Relaxed structures from a DFT study of the aqueous cleavage of the Si-F bond of SiH(SiH3)2-F (a cluster model of silicon after a halogen's etch) by water (helped by HF); 3 further explicit waters

They can include metastable forms and fragments. Learned potentials proposed many of the starting structures.

The reactants' complex (2 F, 16 H, 4 O and 3 Si atoms, singlet), relaxed in B3LYP-D4 in a continuum of water:
25
pbc="F F F"
Si -0.914 -2.544 -1.35
Si -1.386 -1.074 0.424
Si -2.832 0.699 -0.116
F -2.237 -1.99 1.527
O 1.59 1.354 2.43
F 3.394 0.069 1.502
O 0.589 2.681 0.361
O 0.126 0.452 -1.166
O 2.607 -0.596 -1.037
H 0.543 -2.824 -1.444
H -1.366 -1.961 -2.64
H -1.623 -3.838 -1.151
H -0.194 -0.674 1.206
H -2.397 1.968 0.527
H -4.21 0.39 0.354
H -2.876 0.906 -1.586
H 2.615 0.613 1.909
H 2.523 -1.561 -1.08
H 1.177 1.883 1.682
H 0.892 0.75 2.733
H -0.26 3.105 0.561
H 0.367 1.937 -0.253
H -0.102 0.595 -2.097
H 2.927 -0.408 -0.128
H 1.045 0.067 -1.168

The products' complex (2 F, 16 H, 4 O and 3 Si atoms, singlet), relaxed in B3LYP-D4 in a continuum of water:
25
pbc="F F F"
Si -2.843 -1.617 -0.779
Si -1.746 -0.202 0.74
Si 0.017 -1.292 1.859
F 1.782 2.767 1.837
O 0.924 0.767 -1.646
F -0.416 3.088 1.295
O -1.154 1.109 -0.13
O 2.852 1.321 -0.091
O 1.104 -1.755 -2.186
H -1.903 -2.091 -1.829
H -3.973 -0.913 -1.441
H -3.373 -2.801 -0.051
H -2.723 0.295 1.749
H -0.52 -2.387 2.712
H 0.761 -0.336 2.722
H 0.971 -1.883 0.883
H 0.081 0.907 -1.092
H 0.984 -0.229 -1.864
H 3.535 1.858 -0.523
H 1.728 1.004 -1.03
H -0.891 1.915 0.413
H 2.496 1.881 0.647
H 0.714 2.931 1.584
H 0.23 -2.117 -2.407
H 1.362 -2.219 -1.372
